Relaxed point defects in IrAsSe (P213)

Each is one defect in a periodic cell, named by the atoms that it adds and removes. Nearby atoms may have rearranged, and its site needn't be the most stable one. Unless it was free, the lattice is the bulk crystal's, which may come from another functional.

One Se vacancy (As24Ir24Se23), relaxed in r2SCAN:
71
Lattice="-5.9723 -5.9723 5.9723 -5.9723 5.9723 5.9723 5.9723 0 -23.8894" pbc="T T T"
Ir 2.952 -0.028 -20.864
Se 0.707 -2.273 -18.616
As 2.272 0.721 -18.623
Se 0.702 3.696 -18.608
Ir 0.029 0.036 -17.886
As -0.675 -3.685 -17.177
Se 3.691 -0.688 -17.225
As -0.712 2.281 -17.198
As 0.717 -0.725 -15.649
Ir -0.058 -2.93 -14.918
Ir -3.001 -0.028 -14.892
Ir 2.934 -0.042 -14.919
Ir -0.029 3.03 -14.947
Se -0.697 -5.26 -14.217
As -2.278 -2.269 -14.205
Se -0.685 0.703 -14.229
As -2.273 3.71 -14.225
As 2.277 0.707 -12.668
Se 0.692 -2.279 -12.634
As -3.684 0.741 -12.621
Ir -2.948 -3.012 -11.97
Ir -2.934 3.001 -12.003
Ir -5.927 0.045 -11.9
Ir 0.033 0.033 -11.911
As -0.705 -3.698 -11.223
Se -2.272 -0.693 -11.232
As -0.728 2.269 -11.227
Se -3.692 -3.675 -9.661
As -5.232 -0.673 -9.655
As 0.725 -0.712 -9.671
Ir -0.026 -2.955 -8.986
Ir -0.048 2.999 -9.011
Ir -2.971 -0.058 -8.902
As -2.454 3.52 -8.427
Se -0.686 0.687 -8.251
As -2.262 -2.281 -8.244
Se -5.276 -2.282 -6.659
As -3.702 0.716 -6.697
Ir -2.955 -3.005 -6.006
Ir -2.975 2.936 -6.022
Ir -5.941 0.034 -5.938
Ir 0.038 0.03 -5.938
Se -2.287 -0.691 -5.269
As -0.726 2.276 -5.272
Se -3.683 -3.685 -3.689
As -5.268 -0.724 -3.694
Se -3.683 2.285 -3.683
Ir -3.016 -0.032 -2.949
As -2.273 -2.275 -2.273
Se -6.687 0.676 -2.286
Se -0.696 0.701 -2.279
As -2.271 3.7 -2.272
Se -5.296 -2.288 -0.716
As -3.698 0.714 -0.709
Se -5.264 3.683 -0.693
Ir -2.957 -3.016 -0.027
Ir -5.945 0.028 0.027
Ir -2.941 2.957 -0.024
Se -8.259 -0.715 0.673
Se -2.281 -0.695 0.703
As -6.682 2.273 0.714
Se -3.694 -3.692 2.293
As -5.265 -0.712 2.27
Se -3.676 2.281 2.284
As -5.254 5.264 2.28
Ir -6.005 -2.957 2.954
Ir -8.982 -0.03 3.009
Ir -5.995 3.019 2.961
Se -6.669 0.702 3.684
As -9.667 0.715 5.257
Se -8.254 -0.694 6.672
